Relaxed structures: P-3m1 BaMg2As2(0001) on Fm-3m CaF2(111)

7 cells of BaMg2As2(0001) on 9 of CaF2(111), with [41-50] along [10-1]; the film is strained by −2.6% and −2.6% in the plane and +1.7% along its normal. The learned potential PET-MAD placed the film on the substrate, for up to three pairs of terminations. DFT then relaxed up to 6 Å on each side of the interface, with the rest of the substrate held and the rest of the film rigid, and the same atoms of each slab alone.

The interface (42 As, 21 Ba, 54 Ca, 108 F and 42 Mg atoms), relaxed in r2SCAN+rVV10:
267
Lattice="11.5121 0 0 -5.7561 9.9698 0 0 0 56" pbc="T T F"
F 0.004 0.002 7.499
F 3.842 0.002 7.499
F 7.679 0.002 7.499
F -1.914 3.325 7.499
F 1.923 3.325 7.499
F 5.76 3.325 7.499
F -3.833 6.649 7.499
F 0.004 6.649 7.499
F 3.842 6.649 7.499
Ca 1.921 1.106 8.308
Ca 5.758 1.106 8.308
Ca 9.595 1.106 8.308
Ca 0.002 4.429 8.308
Ca 3.839 4.429 8.308
Ca 7.677 4.429 8.308
Ca -1.917 7.752 8.308
Ca 1.921 7.752 8.308
Ca 5.758 7.752 8.308
F 0.004 2.216 9.098
F 3.842 2.216 9.098
F 7.679 2.216 9.098
F -1.914 5.539 9.098
F 1.923 5.539 9.098
F 5.761 5.539 9.098
F -3.833 8.862 9.098
F 0.004 8.862 9.098
F 3.842 8.862 9.098
F 1.919 1.107 10.64
F 5.756 1.107 10.64
F 9.594 1.107 10.64
F 0 4.431 10.64
F 3.838 4.431 10.64
F 7.675 4.431 10.64
F -1.918 7.754 10.64
F 1.919 7.754 10.64
F 5.757 7.754 10.64
Ca -0.004 2.215 11.424
Ca 3.834 2.215 11.424
Ca 7.671 2.215 11.424
Ca -1.922 5.538 11.424
Ca 1.915 5.538 11.424
Ca 5.752 5.538 11.424
Ca -3.841 8.861 11.424
Ca -0.004 8.861 11.424
Ca 3.834 8.861 11.424
F -1.919 3.322 12.213
F 1.919 3.322 12.213
F 5.756 3.322 12.213
F -3.837 6.645 12.213
F 0 6.645 12.213
F 3.837 6.645 12.213
F -5.756 9.968 12.213
F -1.919 9.968 12.213
F 1.919 9.968 12.213
F 0 2.216 13.784
F 3.837 2.216 13.784
F 7.675 2.216 13.784
F -1.919 5.539 13.784
F 1.919 5.539 13.784
F 5.756 5.539 13.784
F -3.837 8.862 13.784
F 0 8.862 13.784
F 3.837 8.862 13.784
Ca 0 0 14.567
Ca 3.837 0 14.567
Ca 7.675 0 14.567
Ca -1.919 3.323 14.567
Ca 1.919 3.323 14.567
Ca 5.756 3.323 14.567
Ca -3.837 6.646 14.567
Ca 0 6.646 14.567
Ca 3.837 6.646 14.567
F 1.919 1.108 15.351
F 5.756 1.108 15.351
F 9.593 1.108 15.351
F 0 4.431 15.351
F 3.837 4.431 15.351
F 7.675 4.431 15.351
F -1.919 7.754 15.351
F 1.919 7.754 15.351
F 5.756 7.754 15.351
F 0 0 16.917
F 3.837 0 16.917
F 7.675 0 16.917
F -1.919 3.323 16.917
F 1.919 3.323 16.917
F 5.756 3.323 16.917
F -3.837 6.646 16.917
F 0 6.646 16.917
F 3.837 6.646 16.917
Ca 1.919 1.108 17.701
Ca 5.756 1.108 17.701
Ca 9.593 1.108 17.701
Ca 0 4.431 17.701
Ca 3.837 4.431 17.701
Ca 7.675 4.431 17.701
Ca -1.919 7.754 17.701
Ca 1.919 7.754 17.701
Ca 5.756 7.754 17.701
F 0 2.216 18.484
F 3.837 2.216 18.484
F 7.675 2.216 18.484
F -1.919 5.539 18.484
F 1.919 5.539 18.484
F 5.756 5.539 18.484
F -3.837 8.862 18.484
F 0 8.862 18.484
F 3.837 8.862 18.484
F 5.756 1.108 20.028
F 9.582 1.111 20.046
F 0 4.431 20.016
F 3.84 4.42 20.046
F -1.91 7.762 20.046
F 5.756 7.754 20.009
F 1.925 1.139 20.053
F 7.699 4.41 20.053
F 1.888 7.744 20.054
Ca 0.024 2.241 20.818
Ca 3.857 2.232 20.824
Ca 7.679 2.19 20.824
Ca -1.908 5.506 20.818
Ca 1.885 5.547 20.818
Ca 5.778 5.54 20.827
Ca 3.827 8.842 20.827
Ca -3.849 8.881 20.827
Ca -0.024 8.871 20.825
F -0.037 0.075 21.531
F -3.754 6.641 21.53
F 3.791 6.577 21.53
F 3.844 0.051 21.614
F 5.797 3.292 21.613
F 1.871 9.95 21.615
F -1.821 3.315 21.671
F 1.877 3.411 21.671
F -0.055 6.566 21.671
F 5.757 7.755 22.799
F 7.816 2.156 23.105
F 3.819 2.369 23.104
F -0.125 8.769 23.104
F 5.867 5.319 23.227
F 3.592 8.876 23.228
F -3.703 9.068 23.228
F 0.156 2.152 23.279
F -2.051 5.437 23.281
F 1.898 5.705 23.281
Ca 4 6.71 23.77
Ca 7.539 6.755 23.77
Ca 5.73 9.798 23.77
Ca 7.652 0.099 24.036
Ca 9.644 3.231 24.002
Ca 5.685 3.252 24.032
Ca 1.976 3.413 24.002
Ca -0.105 6.65 24.002
Ca -1.822 9.941 24.035
F 5.756 1.107 24.61
F 9.849 1.001 24.868
F 0.001 4.431 24.921
F 3.803 4.706 24.867
F -2.139 7.585 24.868
F 2.629 1.476 25.106
F 7.639 3.633 25.106
F 1.247 8.185 25.107
As 5.756 7.754 26.281
Mg 10.479 0.332 26.748
Mg 4.067 5.585 26.747
Mg -3.033 7.375 26.748
Mg 3.182 1.594 26.978
Mg 7.465 3.095 26.978
Mg 0.001 4.431 26.971
Mg 0.866 8.604 26.978
As 8.142 0.627 27.713
As 0.721 2.033 27.735
As 4.98 3.415 27.715
As -2.436 5.007 27.734
As 1.718 6.254 27.734
As -1.609 9.252 27.715
Ba 9.84 2.545 29.843
Ba 2.47 3.926 29.842
Ba 6.586 5.367 29.822
Ba -0.796 6.822 29.843
Ba 3.274 8.231 29.822
Ba -4.101 9.667 29.823
Ba 5.757 1.108 29.858
As 10.691 0.159 31.993
As 3.29 1.583 31.993
As 7.402 3.008 31.993
As 0.001 4.432 31.993
As 4.113 5.856 31.993
As -3.288 7.28 31.993
As 0.823 8.705 31.993
Mg 8.224 0.633 32.809
Mg 0.824 2.057 32.809
Mg 4.935 3.481 32.809
Mg -2.466 4.905 32.809
Mg 1.646 6.33 32.809
Mg 5.757 7.754 32.809
Mg -1.643 9.178 32.809
Mg 10.69 0.157 34.711
Mg 3.289 1.581 34.711
Mg 7.401 3.006 34.711
Mg 0 4.43 34.711
Mg 4.112 5.854 34.711
Mg -3.289 7.278 34.711
Mg 0.822 8.703 34.711
As 8.224 0.633 35.529
As 0.823 2.057 35.529
As 4.935 3.482 35.529
As -2.466 4.906 35.529
As 1.645 6.33 35.529
As 5.757 7.754 35.529
As -1.644 9.179 35.529
Ba 5.756 1.109 37.689
Ba 9.868 2.533 37.689
Ba 2.467 3.957 37.689
Ba 6.579 5.381 37.689
Ba -0.822 6.806 37.689
Ba 3.29 8.23 37.689
Ba -4.111 9.654 37.689
As 10.691 0.159 39.85
As 3.29 1.583 39.85
As 7.402 3.008 39.85
As 0.001 4.432 39.85
As 4.113 5.856 39.85
As -3.288 7.28 39.85
As 0.823 8.705 39.85
Mg 8.224 0.633 40.667
Mg 0.824 2.057 40.667
Mg 4.935 3.481 40.667
Mg -2.466 4.905 40.667
Mg 1.646 6.33 40.667
Mg 5.757 7.754 40.667
Mg -1.643 9.178 40.667
Mg 10.69 0.157 42.569
Mg 3.289 1.581 42.569
Mg 7.401 3.006 42.569
Mg 0 4.43 42.569
Mg 4.112 5.854 42.569
Mg -3.289 7.278 42.569
Mg 0.822 8.703 42.569
As 8.224 0.633 43.386
As 0.823 2.057 43.386
As 4.935 3.482 43.386
As -2.466 4.906 43.386
As 1.645 6.33 43.386
As 5.757 7.754 43.386
As -1.644 9.179 43.386
Ba 5.754 1.112 45.534
Ba 9.865 2.536 45.534
Ba 2.465 3.96 45.534
Ba 6.576 5.384 45.534
Ba -0.824 6.809 45.534
Ba 3.287 8.233 45.534
Ba -4.114 9.657 45.534
As 10.691 0.155 47.761
As 3.29 1.579 47.761
As 7.402 3.003 47.761
As 0.001 4.428 47.761
As 4.112 5.852 47.761
As -3.288 7.276 47.761
As 0.823 8.7 47.761
Mg 8.223 0.628 48.396
Mg 0.822 2.053 48.396
Mg 4.934 3.477 48.396
Mg -2.467 4.901 48.396
Mg 1.645 6.325 48.396
Mg 5.756 7.75 48.396
Mg -1.645 9.174 48.396

The strained slab of P-3m1 BaMg2As2(0001) alone (42 As, 21 Ba and 42 Mg atoms), relaxed in r2SCAN+rVV10:
105
Lattice="11.5121 0 0 -5.7561 9.9698 0 0 0 34.56" pbc="T T F"
Mg 10.69 0.159 6.573
Mg 3.29 1.583 6.574
Mg 7.401 3.007 6.574
Mg 0.001 4.431 6.573
Mg 4.111 5.854 6.573
Mg -3.288 7.278 6.573
Mg 0.824 8.705 6.574
As 8.225 0.632 7.214
As 0.824 2.058 7.214
As 4.935 3.482 7.214
As -2.464 4.905 7.214
As 1.647 6.329 7.214
As 5.757 7.753 7.213
As -1.642 9.178 7.214
Ba 5.76 1.112 9.439
Ba 9.871 2.536 9.438
Ba 2.469 3.959 9.439
Ba 6.582 5.383 9.437
Ba -0.818 6.81 9.435
Ba 3.294 8.232 9.435
Ba -4.108 9.655 9.433
As 10.696 0.159 11.584
As 3.295 1.584 11.584
As 7.407 3.008 11.584
As 0.006 4.432 11.584
As 4.117 5.856 11.584
As -3.283 7.281 11.584
As 0.828 8.705 11.584
Mg 8.229 0.633 12.4
Mg 0.828 2.057 12.4
Mg 4.94 3.481 12.4
Mg -2.461 4.906 12.4
Mg 1.651 6.33 12.4
Mg 5.762 7.754 12.4
Mg -1.639 9.178 12.4
Mg 10.695 0.157 14.302
Mg 3.294 1.581 14.302
Mg 7.406 3.006 14.302
Mg 0.005 4.43 14.302
Mg 4.116 5.854 14.302
Mg -3.284 7.279 14.302
Mg 0.827 8.703 14.302
As 8.229 0.633 15.12
As 0.828 2.058 15.12
As 4.939 3.482 15.12
As -2.461 4.906 15.12
As 1.65 6.33 15.12
As 5.762 7.755 15.12
As -1.639 9.179 15.12
Ba 5.761 1.109 17.28
Ba 9.873 2.533 17.28
Ba 2.472 3.957 17.28
Ba 6.584 5.382 17.28
Ba -0.817 6.806 17.28
Ba 3.294 8.23 17.28
Ba -4.106 9.654 17.28
As 10.696 0.159 19.441
As 3.295 1.584 19.441
As 7.407 3.008 19.441
As 0.006 4.432 19.441
As 4.117 5.856 19.441
As -3.283 7.281 19.441
As 0.828 8.705 19.441
Mg 8.229 0.633 20.258
Mg 0.828 2.057 20.258
Mg 4.94 3.481 20.258
Mg -2.461 4.906 20.258
Mg 1.651 6.33 20.258
Mg 5.762 7.754 20.258
Mg -1.639 9.178 20.258
Mg 10.695 0.157 22.16
Mg 3.294 1.581 22.16
Mg 7.406 3.006 22.16
Mg 0.005 4.43 22.16
Mg 4.116 5.854 22.16
Mg -3.284 7.279 22.16
Mg 0.827 8.703 22.16
As 8.229 0.633 22.977
As 0.828 2.058 22.977
As 4.939 3.482 22.977
As -2.461 4.906 22.977
As 1.65 6.33 22.977
As 5.762 7.755 22.977
As -1.639 9.179 22.977
Ba 5.759 1.112 25.125
Ba 9.87 2.536 25.125
Ba 2.47 3.961 25.125
Ba 6.581 5.385 25.125
Ba -0.82 6.809 25.125
Ba 3.292 8.233 25.125
Ba -4.109 9.658 25.125
As 10.696 0.155 27.352
As 3.295 1.579 27.352
As 7.407 3.004 27.352
As 0.006 4.428 27.352
As 4.117 5.852 27.352
As -3.283 7.276 27.352
As 0.828 8.701 27.352
Mg 8.228 0.629 27.987
Mg 0.827 2.053 27.987
Mg 4.939 3.477 27.987
Mg -2.462 4.901 27.987
Mg 1.649 6.326 27.987
Mg 5.761 7.75 27.987
Mg -1.64 9.174 27.987
